Relaxed surfaces of ZnAl2S4 (Fd-3m)

Miller indices refer to the conventional cell with roughly a = 10.0 Å. A slab's termination, or an adsorbate's site, needn't be the most stable one. Unless it was free, the lattice is the bulk crystal's, which may come from another functional.

A (100) slab (24 Al, 48 S and 12 Zn atoms), relaxed in r2SCAN with the first 30 atoms held:
84
Lattice="7.0829 0 0 0 14.1659 0 0 0 28.9652" pbc="T T F"
Zn 3.541 5.312 11.978
Zn 3.541 12.395 11.978
S 1.639 1.771 13.137
S 5.444 1.771 13.137
S 1.639 8.854 13.137
S 5.444 8.854 13.137
Al 0 0 13.23
Al 0 3.541 13.23
Al 0 7.083 13.23
Al 0 10.624 13.23
S 1.639 5.312 13.324
S 5.444 5.312 13.324
S 1.639 12.395 13.324
S 5.444 12.395 13.324
Zn 3.541 1.771 14.483
Zn 3.541 8.854 14.483
S 0 3.673 15.641
S 0 6.951 15.641
S 0 10.756 15.641
S 0 14.034 15.641
Al 1.771 5.312 15.735
Al 5.312 5.312 15.735
Al 1.771 12.395 15.735
Al 5.312 12.395 15.735
S 3.541 3.673 15.828
S 3.541 6.951 15.828
S 3.541 10.756 15.828
S 3.541 14.034 15.828
Zn 0 1.771 16.987
Zn 0 8.854 16.987
Zn 0 1.777 8.019
S 1.946 5.385 7.961
S 5.137 5.385 7.961
S 1.946 12.322 7.957
S 5.137 12.322 7.957
S 2.113 1.771 8.186
S 4.97 1.771 8.186
S 1.913 8.855 8.274
S 5.17 8.855 8.274
Al 3.541 3.878 8.481
Al 3.541 7.15 8.456
Al 3.541 10.559 8.454
Al 3.541 13.828 8.479
Zn 0 5.43 9.257
Zn 0 12.279 9.254
Al 1.737 8.854 10.635
Al 5.346 8.854 10.635
S 0 0.126 10.711
S 3.541 0.151 10.719
Al 1.755 1.77 10.748
Al 5.328 1.77 10.748
S 0 3.411 10.707
S 3.541 3.388 10.721
S 0 7.198 10.801
S 3.541 7.228 10.756
S 0 10.514 10.802
S 3.541 10.483 10.755
Al 3.541 0.018 18.229
S 1.918 1.769 18.224
S 5.165 1.769 18.224
S 1.874 5.309 18.17
S 5.209 5.309 18.17
S 1.918 8.857 18.221
S 5.165 8.857 18.221
Al 3.541 10.607 18.217
Al 3.541 3.599 18.323
Al 3.541 7.025 18.31
S 1.912 12.398 18.251
S 5.171 12.398 18.251
Zn 0 5.311 19.648
Zn 0 12.395 19.738
Al 1.635 1.897 20.501
Al 5.448 1.897 20.501
Al 1.637 8.726 20.497
Al 5.446 8.726 20.497
S 3.541 3.347 20.681
S 3.541 7.273 20.672
S 3.541 0.341 20.821
S 3.541 10.279 20.823
S 0 0.25 20.968
S 0 3.426 21.015
S 0 7.198 21.011
S 0 10.374 20.964
Zn 3.541 12.392 20.981

A (311) slab (16 Al, 32 S and 8 Zn atoms), relaxed in r2SCAN with the first 22 atoms held:
56
Lattice="7.0829 0 0 -3.5415 11.7457 0 0 0 26.0207" pbc="T T F"
Al 1.771 2.669 10.83
Al 0 8.542 10.83
Al 3.541 8.542 10.83
Zn 5.312 0.534 11.207
S -1.771 10.064 11.444
S 1.771 9.985 11.613
S 0.132 4.231 11.669
S 3.41 4.231 11.669
Al 1.771 5.873 12.34
S 0.132 7.514 13.01
S 3.41 7.514 13.01
S 1.771 1.761 13.067
S 5.312 1.681 13.235
Zn -1.771 11.212 13.472
Al 0 3.203 13.85
Al 3.541 3.203 13.85
Al 1.771 9.076 13.85
Zn -1.771 6.941 14.227
S 1.771 4.726 14.464
S 5.312 4.646 14.633
S 0.132 10.638 14.689
S 3.41 10.638 14.689
S 3.889 6.663 6.688
S 5.249 0.803 6.828
S 1.727 0.715 7.17
Zn 1.598 10.548 7.765
Al -0.096 1.968 7.966
Al 3.577 2.037 7.981
Al -2.164 7.976 8.057
S 5.351 3.593 8.25
Zn 2.593 5.808 8.304
S 1.856 3.63 8.504
S -0.275 9.452 8.48
S 3.545 9.701 8.662
Al -1.799 11.249 9.259
S 3.403 1.031 10.04
S 0.143 1.091 10.068
S -1.769 7.037 10.083
S 1.802 7.024 10.15
Zn 5.326 4.575 10.355
Al 5.224 0.447 15.515
S -0.2 2.117 16.045
S 3.668 2.2 16.099
S -1.77 8.11 16.205
S 1.828 8.125 16.161
Zn 2.016 5.831 16.669
Zn 1.746 1.146 16.795
Al 5.416 3.936 16.808
Al 3.526 9.746 16.783
Al 0.009 9.5 17.294
S 1.757 11.06 17.604
S 0.109 5.003 17.775
S -1.846 10.935 17.822
S 3.944 5.281 17.956
Al -1.304 6.747 18.014
S -0.3 8.278 19.191

A (310) slab (28 Al, 56 S and 14 Zn atoms), relaxed in r2SCAN with the first 42 atoms held:
98
Lattice="10.0168 0 0 0 15.8379 0 0 0 24.4116" pbc="T T F"
S 2.597 0.118 10.138
S 2.411 8.037 10.138
Al 5.008 0 10.197
Al 0 7.919 10.197
S 7.606 7.801 10.256
S 7.419 15.72 10.256
S 4.915 2.317 10.87
S 0.093 10.236 10.87
Al 2.504 2.376 10.988
Zn 3.756 6.335 10.988
Al 2.504 10.295 10.988
Zn 1.252 14.254 10.988
S 0.093 2.435 11.106
S 4.915 10.354 11.106
S 7.606 4.869 11.721
S 7.419 12.788 11.721
S 2.411 4.633 11.839
Al 0 4.751 11.78
S 2.597 12.552 11.839
Al 5.008 12.67 11.78
S 9.924 7.068 12.454
S 5.102 14.987 12.454
Zn 6.26 3.168 12.572
Al 7.513 7.127 12.572
Zn 8.765 11.087 12.572
Al 7.513 15.046 12.572
S 5.102 7.186 12.69
S 9.924 15.105 12.69
S 2.411 1.702 13.305
S 2.597 9.621 13.305
S 7.606 1.466 13.423
Al 0 1.584 13.364
S 7.419 9.385 13.423
Al 5.008 9.503 13.364
S 0.093 3.9 14.038
S 4.915 11.819 14.038
Zn 3.756 0 14.156
Al 2.504 3.959 14.156
Zn 1.252 7.919 14.156
Al 2.504 11.878 14.156
S 4.915 4.018 14.274
S 0.093 11.937 14.274
S 2.821 6.616 6.764
S 2.188 14.535 6.764
S 7.138 6.396 6.912
S 7.887 14.315 6.912
Al 5.064 6.819 7.448
Al 9.961 14.738 7.448
S 0.224 1.112 7.628
S 4.784 9.031 7.628
Al 2.492 0.743 7.931
S 4.832 0.856 7.867
Al 2.516 8.662 7.931
S 0.177 8.775 7.867
Zn 1.768 5.191 8.155
Zn 3.24 13.109 8.155
S 7.344 3.32 8.386
S 7.681 11.239 8.386
S 2.716 3.155 8.601
S 2.293 11.074 8.601
Al 5.113 3.011 8.718
Al 9.912 10.93 8.718
Al 7.471 5.595 9.013
Al 7.554 13.514 9.013
Zn 8.675 1.678 9.302
S 5.068 5.468 9.333
Zn 6.35 9.597 9.302
S 9.958 13.386 9.333
S 9.944 5.616 9.472
S 5.082 13.535 9.472
S 2.593 6.222 15.03
S 2.416 14.141 15.03
Al 5.019 6.269 15.077
S 7.397 6.466 15.06
Al 10.006 14.188 15.077
S 7.628 14.385 15.06
Al 7.391 0.929 15.617
Al 7.634 8.848 15.617
S 9.789 0.775 15.799
Zn 8.698 4.697 15.826
S 5.236 8.694 15.799
Zn 6.327 12.616 15.826
S 5.139 0.779 16.022
S 9.886 8.697 16.022
Al 5.126 3.095 16.342
Al 9.9 11.013 16.342
S 2.692 2.891 16.354
S 2.316 10.81 16.354
S 7.384 2.969 16.791
S 7.641 10.888 16.791
Zn 0.44 2.662 16.877
Zn 4.568 10.581 16.877
Al 2.462 5.035 16.98
Al 2.546 12.954 16.98
S 4.706 5.277 17.373
S 0.303 13.196 17.373
S 0.291 4.803 17.691
S 4.717 12.722 17.691
